Relaxed structures: I41/amd TiO2(101) on P3221 SiO2(10-10)

4 cells of TiO2(101) on 3 of SiO2(10-10), with [1-1-1] along [0001]; the film is strained by +3.1% and −1.5% in the plane and −0.4% along its normal. The learned potential PET-MAD placed the film on the substrate, for up to three pairs of terminations. DFT then relaxed up to 6 Å on each side of the interface, with the rest of the substrate held and the rest of the film rigid, and the same atoms of each slab alone.

The strained slab of I41/amd TiO2(101) alone (96 O and 48 Ti atoms), relaxed in r2SCAN+rVV10:
144
Lattice="0 5.3827 0 -14.622 0 0 0 0 33.6" pbc="T T F"
O -2.9 0.851 6.919
O -6.555 2.196 6.919
O -10.211 3.542 6.919
O -13.866 4.888 6.919
O -11.27 0.752 7.604
O -0.304 2.097 7.604
O -3.959 3.443 7.604
O -7.615 4.788 7.604
Ti -13.258 0.989 7.77
Ti -2.291 2.334 7.77
Ti -5.947 3.68 7.77
Ti -9.602 5.026 7.77
O -5.267 0.11 8.292
Ti -7.017 1.096 8.341
O -8.923 1.455 8.292
Ti -10.672 2.442 8.341
O -12.578 2.801 8.292
Ti -14.328 3.788 8.342
O -1.612 4.147 8.292
Ti -3.361 5.133 8.342
O -13.598 0.138 9.284
O -2.631 1.483 9.285
O -6.286 2.829 9.284
O -9.942 4.175 9.284
O -7.112 0.724 10.36
O -10.768 2.069 10.36
O -14.423 3.415 10.36
O -3.457 4.761 10.36
Ti -2.764 1.016 11.168
Ti -6.42 2.361 11.168
Ti -10.075 3.707 11.168
Ti -13.73 5.052 11.168
O -0.84 0.689 11.272
O -4.495 2.035 11.272
O -8.15 3.38 11.272
O -11.806 4.726 11.272
O -9.456 0.057 11.871
O -13.112 1.403 11.871
O -2.145 2.748 11.871
O -5.801 4.094 11.871
Ti -11.182 1.024 11.975
Ti -0.215 2.37 11.975
Ti -3.871 3.716 11.975
Ti -7.526 5.061 11.975
O -3.173 0.064 12.714
O -6.829 1.41 12.714
O -10.484 2.756 12.714
O -14.14 4.102 12.714
O -11.294 0.728 13.874
O -0.327 2.074 13.874
O -3.983 3.419 13.874
O -7.638 4.765 13.874
Ti -6.939 1.115 14.614
Ti -10.594 2.461 14.614
Ti -14.25 3.806 14.614
Ti -3.283 5.152 14.614
O -4.998 0.747 14.746
O -8.654 2.092 14.746
O -12.309 3.438 14.746
O -1.343 4.784 14.746
O -13.624 0.107 15.346
O -2.658 1.453 15.346
O -6.313 2.798 15.346
O -9.969 4.144 15.346
Ti -0.715 1.083 15.477
Ti -4.37 2.429 15.477
Ti -8.026 3.774 15.477
Ti -11.681 5.12 15.477
O -7.328 0.123 16.217
O -10.984 1.469 16.217
O -0.017 2.815 16.217
O -3.673 4.16 16.217
O -0.827 0.787 17.377
O -4.482 2.133 17.377
O -8.138 3.478 17.377
O -11.793 4.824 17.377
Ti -11.094 1.174 18.116
Ti -0.127 2.52 18.116
Ti -3.783 3.865 18.116
Ti -7.438 5.211 18.116
O -9.153 0.805 18.248
O -12.809 2.151 18.248
O -1.842 3.497 18.248
O -5.498 4.842 18.248
O -3.157 0.166 18.848
O -6.812 1.512 18.848
O -10.468 2.857 18.848
O -14.123 4.203 18.848
Ti -4.869 1.142 18.98
Ti -8.525 2.488 18.98
Ti -12.18 3.833 18.98
Ti -1.214 5.179 18.98
O -11.483 0.182 19.719
O -0.517 1.528 19.719
O -4.172 2.874 19.719
O -7.828 4.219 19.719
O -4.982 0.846 20.879
O -8.637 2.192 20.879
O -12.293 3.537 20.879
O -1.326 4.883 20.879
Ti -0.627 1.233 21.619
Ti -4.282 2.578 21.619
Ti -7.938 3.924 21.619
Ti -11.593 5.27 21.619
O -13.308 0.864 21.751
O -2.341 2.21 21.751
O -5.997 3.556 21.751
O -9.653 4.901 21.751
O -7.309 0.227 22.312
O -10.965 1.573 22.312
O -14.62 2.919 22.312
O -3.654 4.264 22.312
Ti -9.028 1.24 22.425
Ti -12.683 2.585 22.425
Ti -1.717 3.931 22.425
Ti -5.372 5.277 22.425
O -1.03 0.192 23.233
O -4.686 1.537 23.233
O -8.341 2.883 23.233
O -11.997 4.229 23.233
O -9.176 0.789 24.308
O -12.832 2.135 24.308
O -1.865 3.481 24.308
O -5.521 4.826 24.308
O -2.881 0.804 25.305
Ti -4.805 1.169 25.26
O -6.537 2.149 25.305
Ti -8.46 2.515 25.26
O -10.192 3.495 25.305
Ti -12.116 3.861 25.26
O -13.848 4.841 25.305
Ti -1.149 5.206 25.26
Ti -13.168 1.27 25.812
Ti -2.201 2.615 25.812
Ti -5.857 3.961 25.812
Ti -9.512 5.307 25.812
O -11.5 0.171 25.99
O -0.533 1.517 25.99
O -4.189 2.863 25.99
O -7.844 4.208 25.99
O -5.252 0.067 26.677
O -8.907 1.412 26.677
O -12.563 2.758 26.677
O -1.596 4.104 26.677

The interface (186 O, 45 Si and 48 Ti atoms), relaxed in r2SCAN+rVV10:
279
Lattice="0 5.3827 0 -14.622 0 0 0 0 56" pbc="T T F"
O -10.149 4.505 7.143
O -5.275 4.505 7.143
O -0.401 4.505 7.143
Si -9.779 3.753 8.394
Si -4.905 3.753 8.394
Si -0.031 3.753 8.394
O -10.487 2.419 8.936
O -5.613 2.419 8.936
O -0.739 2.419 8.936
O -13.547 4.196 9.49
O -8.673 4.196 9.49
O -3.799 4.196 9.49
O -12.494 1.178 10.08
O -7.62 1.178 10.08
O -2.746 1.178 10.08
Si -11.027 1.794 10.326
Si -6.153 1.794 10.326
Si -1.279 1.794 10.326
Si -13.462 5.38 10.601
Si -8.588 5.38 10.601
Si -3.714 5.38 10.601
O -10.067 0.599 10.832
O -5.193 0.599 10.832
O -0.319 0.599 10.832
O -11.06 2.972 11.428
O -6.186 2.972 11.428
O -1.312 2.972 11.428
O -12.926 4.76 11.985
O -8.052 4.76 11.985
O -3.178 4.76 11.985
Si -12.003 3.579 12.588
Si -7.129 3.579 12.588
Si -2.255 3.579 12.588
O -12.946 2.396 13.152
O -8.072 2.396 13.152
O -3.198 2.396 13.152
O -11.078 4.193 13.753
O -6.204 4.193 13.753
O -1.33 4.193 13.753
O -10.093 1.19 14.321
O -5.219 1.19 14.321
O -0.345 1.19 14.321
Si -13.49 1.794 14.547
Si -8.616 1.794 14.547
Si -3.742 1.794 14.547
Si -11.053 0 14.847
Si -6.179 0 14.847
Si -1.305 0 14.847
O -12.53 0.604 15.073
O -7.656 0.604 15.073
O -2.782 0.604 15.073
O -13.515 2.984 15.642
O -8.641 2.984 15.642
O -3.767 2.984 15.642
O -10.51 4.779 16.239
O -5.636 4.779 16.239
O -0.762 4.779 16.239
Si -14.449 3.588 16.808
Si -9.575 3.588 16.808
Si -4.701 3.588 16.808
O -10.51 2.398 17.376
O -5.636 2.398 17.376
O -0.762 2.398 17.376
O -13.515 4.193 17.974
O -8.641 4.193 17.974
O -3.767 4.193 17.974
O -12.53 1.19 18.542
O -7.656 1.19 18.542
O -2.782 1.19 18.542
Si -11.053 1.794 18.768
Si -6.179 1.794 18.768
Si -1.305 1.794 18.768
Si -13.49 0 19.068
Si -8.616 0 19.068
Si -3.742 0 19.068
O -10.093 0.604 19.294
O -5.219 0.604 19.294
O -0.345 0.604 19.294
O -11.078 2.984 19.863
O -6.204 2.984 19.863
O -1.33 2.984 19.863
O -12.947 4.779 20.46
O -8.073 4.779 20.46
O -3.199 4.779 20.46
Si -12.012 3.588 21.029
Si -7.138 3.588 21.029
Si -2.264 3.588 21.029
O -12.947 2.398 21.597
O -8.073 2.398 21.597
O -3.199 2.398 21.597
O -11.078 4.193 22.195
O -6.204 4.193 22.195
O -1.33 4.193 22.195
O -10.093 1.19 22.763
O -5.219 1.19 22.763
O -0.345 1.19 22.763
Si -13.49 1.794 22.989
Si -8.616 1.794 22.989
Si -3.742 1.794 22.989
Si -6.168 0.005 23.293
Si -1.317 0.019 23.262
Si -11.041 5.37 23.299
O -12.515 0.614 23.521
O -7.659 0.591 23.486
O -2.799 0.579 23.469
O -13.498 2.99 24.078
O -3.776 2.983 24.088
O -8.754 2.852 24.219
O -0.686 4.866 24.644
O -10.512 4.714 24.685
O -5.59 4.823 24.681
Si -14.609 3.505 25.118
Si -4.76 3.551 25.245
O -1.123 2.396 25.317
Si -9.684 3.5 25.371
O -5.812 2.397 25.636
O -10.697 2.407 26.089
O -2.832 0.923 26.334
O -3.876 4.046 26.529
O -8.727 4.152 26.517
O -12.291 0.204 26.589
O -13.969 3.696 26.586
Si -1.483 1.684 26.71
O -7.706 1.233 26.863
O -0.26 0.74 27.162
Si -11.321 1.376 27.177
Si -6.268 1.984 27.171
Si -3.796 0.089 27.304
Si -13.664 5.085 27.328
Si -8.509 0.015 27.514
O -5.199 0.809 27.511
O -6.023 3.522 27.823
O -10.036 0.593 27.91
O -1.832 2.656 27.974
O -12.364 1.928 28.298
O -3.126 0.205 28.822
O -13.586 4.865 28.959
O -8.059 4.92 29.044
O -6.757 1.844 29.118
O -10.37 3.373 29.219
Ti -5.807 3.476 29.622
Ti -2.138 2.418 29.737
Ti -13.139 1.234 29.834
O -0.21 2.076 29.948
O -3.987 3.172 29.856
Ti -9.859 4.959 29.907
O -11.338 0.632 30.31
O -5.494 5.174 30.429
O -1.677 4.026 30.508
Ti -7.068 0.985 30.64
Ti -3.414 4.976 30.588
O -8.966 1.281 30.696
Ti -14.179 3.769 30.726
Ti -10.506 2.333 30.75
O -12.579 2.848 30.76
O -2.646 1.23 31.23
O -13.688 0.089 31.419
O -6.432 2.653 31.355
O -9.729 4.035 31.495
O -3.543 4.725 32.536
O -7.091 0.629 32.594
O -10.814 2.103 32.638
O -14.487 3.419 32.557
Ti -2.811 1.04 33.248
Ti -6.448 2.392 33.293
Ti -13.767 5.135 33.306
O -0.857 0.707 33.422
O -4.481 2.035 33.355
Ti -10.078 3.772 33.383
O -11.799 4.764 33.407
O -8.146 3.369 33.501
O -13.139 1.421 34.038
O -2.169 2.736 33.99
O -5.797 4.053 34.039
O -9.459 0.087 34.059
Ti -11.178 1.037 34.161
Ti -0.212 2.383 34.161
Ti -3.867 3.728 34.161
Ti -7.523 5.074 34.161
O -3.17 0.077 34.901
O -6.825 1.423 34.901
O -10.481 2.769 34.901
O -14.136 4.115 34.901
O -11.29 0.741 36.061
O -0.324 2.087 36.061
O -3.979 3.432 36.061
O -7.635 4.778 36.061
Ti -6.935 1.128 36.8
Ti -10.591 2.474 36.8
Ti -14.246 3.819 36.8
Ti -3.28 5.165 36.8
O -4.995 0.759 36.932
O -8.65 2.105 36.932
O -12.306 3.451 36.932
O -1.339 4.797 36.932
O -13.621 0.12 37.532
O -2.654 1.466 37.532
O -6.31 2.811 37.532
O -9.965 4.157 37.532
Ti -0.711 1.096 37.663
Ti -4.367 2.442 37.663
Ti -8.022 3.787 37.663
Ti -11.678 5.133 37.663
O -7.325 0.136 38.403
O -10.98 1.482 38.403
O -0.014 2.828 38.403
O -3.669 4.173 38.403
O -0.823 0.8 39.563
O -4.479 2.146 39.563
O -8.134 3.491 39.563
O -11.79 4.837 39.563
Ti -11.09 1.187 40.303
Ti -0.124 2.533 40.303
Ti -3.779 3.878 40.303
Ti -7.435 5.224 40.303
O -9.15 0.818 40.435
O -12.805 2.164 40.435
O -1.839 3.51 40.435
O -5.494 4.856 40.435
O -3.153 0.179 41.035
O -6.809 1.524 41.035
O -10.464 2.87 41.035
O -14.12 4.216 41.035
Ti -4.866 1.155 41.166
Ti -8.521 2.501 41.166
Ti -12.177 3.846 41.166
Ti -1.21 5.192 41.166
O -11.48 0.195 41.906
O -0.513 1.541 41.906
O -4.169 2.887 41.906
O -7.824 4.232 41.906
O -4.978 0.859 43.065
O -8.633 2.204 43.065
O -12.289 3.55 43.065
O -1.323 4.896 43.065
Ti -0.623 1.246 43.805
Ti -4.279 2.591 43.805
Ti -7.934 3.937 43.805
Ti -11.59 5.283 43.805
O -13.305 0.877 43.937
O -2.338 2.223 43.937
O -5.994 3.569 43.937
O -9.649 4.914 43.937
O -7.306 0.24 44.499
O -10.961 1.586 44.499
O -14.617 2.932 44.499
O -3.65 4.277 44.499
Ti -9.024 1.253 44.611
Ti -12.68 2.598 44.611
Ti -1.713 3.944 44.611
Ti -5.369 5.29 44.611
O -1.027 0.205 45.42
O -4.682 1.55 45.42
O -8.338 2.896 45.42
O -11.993 4.242 45.42
O -9.173 0.802 46.494
O -12.828 2.148 46.494
O -1.862 3.494 46.494
O -5.517 4.839 46.494
Ti -4.801 1.182 47.446
Ti -8.457 2.528 47.446
Ti -12.112 3.874 47.446
Ti -1.145 5.219 47.446
O -2.878 0.817 47.491
O -6.533 2.162 47.491
O -10.189 3.508 47.491
O -13.844 4.854 47.491
Ti -13.164 1.283 47.999
Ti -2.198 2.628 47.999
Ti -5.853 3.974 47.999
Ti -9.509 5.32 47.999
O -11.496 0.184 48.176
O -0.53 1.53 48.176
O -4.185 2.876 48.176
O -7.841 4.221 48.176
O -5.248 0.079 48.863
O -8.904 1.425 48.863
O -12.559 2.771 48.863
O -1.593 4.117 48.863
